Relaxed surfaces of Gd2Ru2In (Immm)

Miller indices refer to the conventional cell with roughly a = 4.5 Å, b = 5.8 Å, c = 8.5 Å. A slab's termination, or an adsorbate's site, needn't be the most stable one. Unless it was free, the lattice is the bulk crystal's, which may come from another functional.

A (112) slab (8 Gd, 4 In and 8 Ru atoms, net moment 55.8 μB), relaxed in RPBE:
20
Lattice="5.6624 0 0 -1.2979 7.3001 0 0 0 24.7579" pbc="T T F"
Gd 3.678 3.535 8.038
Ru -0.513 6.031 8.112
In 0.915 1.511 8.178
Gd 2.512 6.891 8.563
Ru 0.984 4.194 8.916
Ru 2.783 1.939 10.298
Gd -0.204 6.514 10.781
In 2.712 4.649 11.023
Gd -0.104 2.765 11.204
Ru 3.965 0.147 11.539
Ru 4.446 4.852 13.219
Gd 2.853 2.235 13.554
In 0.037 0.351 13.735
Gd 1.655 5.786 13.977
Ru -0.034 3.06 14.46
Ru 1.765 0.806 15.841
Gd 4.601 5.409 16.195
In 1.834 3.489 16.58
Ru 1.964 6.269 16.646
Gd 4.733 1.465 16.72

A (112) slab with H added as an adsorbate (16 Gd, 1 H, 8 In and 16 Ru atoms, net moment 111.7 μB), relaxed in RPBE with the first 20 atoms held:
41
Lattice="4.3645 7.3001 0 -6.9603 7.3001 0 0 0 24.7579" pbc="T T F"
Gd -1.985 3.535 6.788
Gd -3.282 10.835 6.788
Ru -0.513 6.031 6.862
In -6.046 8.811 6.928
In -0.383 8.811 6.928
Ru -1.811 13.331 6.862
Gd -3.15 6.891 7.313
Gd 2.512 6.891 7.313
Ru 0.984 4.194 7.666
Ru -0.314 11.494 7.666
Ru -4.178 9.239 9.048
Ru 1.485 9.239 9.048
Gd -5.867 6.514 9.531
Gd -0.204 6.514 9.531
In -2.951 4.649 9.773
In 2.712 4.649 9.773
Gd -0.104 2.765 9.954
Gd -1.402 10.065 9.954
Ru -2.995 7.447 10.289
Ru 2.667 7.447 10.289
Ru -1.212 4.839 11.966
Ru -2.511 12.162 11.971
Gd -4.107 9.541 12.294
Gd 1.549 9.531 12.298
In 0.033 0.351 12.488
In -1.253 7.635 12.469
Gd 1.662 5.778 12.727
Gd -4.012 5.793 12.771
Ru -0.012 3.047 13.192
Ru -1.358 10.341 13.191
Ru 0.468 8.054 14.574
Ru -5.237 8.135 14.66
Gd -1.075 5.377 14.944
Gd -2.338 12.682 14.96
In 1.819 3.511 15.317
In 0.531 10.683 15.337
Ru -3.733 6.095 15.433
Ru 1.97 6.263 15.404
Gd -2.257 8.732 15.417
Gd -0.9 1.451 15.475
H -4.372 7.677 16.147

A (112) slab with H added as an adsorbate (16 Gd, 1 H, 8 In and 16 Ru atoms, net moment 111.7 μB), relaxed in RPBE with the first 20 atoms held:
41
Lattice="4.3645 7.3001 0 -6.9603 7.3001 0 0 0 24.7579" pbc="T T F"
Gd -1.985 3.535 6.788
Gd -3.282 10.835 6.788
Ru -0.513 6.031 6.862
In -6.046 8.811 6.928
In -0.383 8.811 6.928
Ru -1.811 13.331 6.862
Gd -3.15 6.891 7.313
Gd 2.512 6.891 7.313
Ru 0.984 4.194 7.666
Ru -0.314 11.494 7.666
Ru -4.178 9.239 9.048
Ru 1.485 9.239 9.048
Gd -5.867 6.514 9.531
Gd -0.204 6.514 9.531
In -2.951 4.649 9.773
In 2.712 4.649 9.773
Gd -0.104 2.765 9.954
Gd -1.402 10.065 9.954
Ru -2.995 7.447 10.289
Ru 2.667 7.447 10.289
Ru -1.199 4.845 11.97
Ru -2.518 12.15 11.987
Gd -4.112 9.536 12.302
Gd 1.558 9.542 12.312
In 0.033 0.345 12.491
In -1.267 7.65 12.482
Gd -4.019 5.784 12.711
Gd 1.669 5.799 12.717
Ru -0.007 3.061 13.197
Ru -1.331 10.361 13.227
Ru -5.198 8.141 14.571
Ru 0.478 8.096 14.576
Gd -1.089 5.403 14.924
Gd -2.31 12.749 15.009
In 1.839 3.534 15.32
In 0.529 10.81 15.341
Ru -3.685 6.296 15.365
Gd -0.94 1.454 15.51
Ru 1.955 6.334 15.486
Gd -2.217 8.792 15.467
H 3.243 6.539 16.626
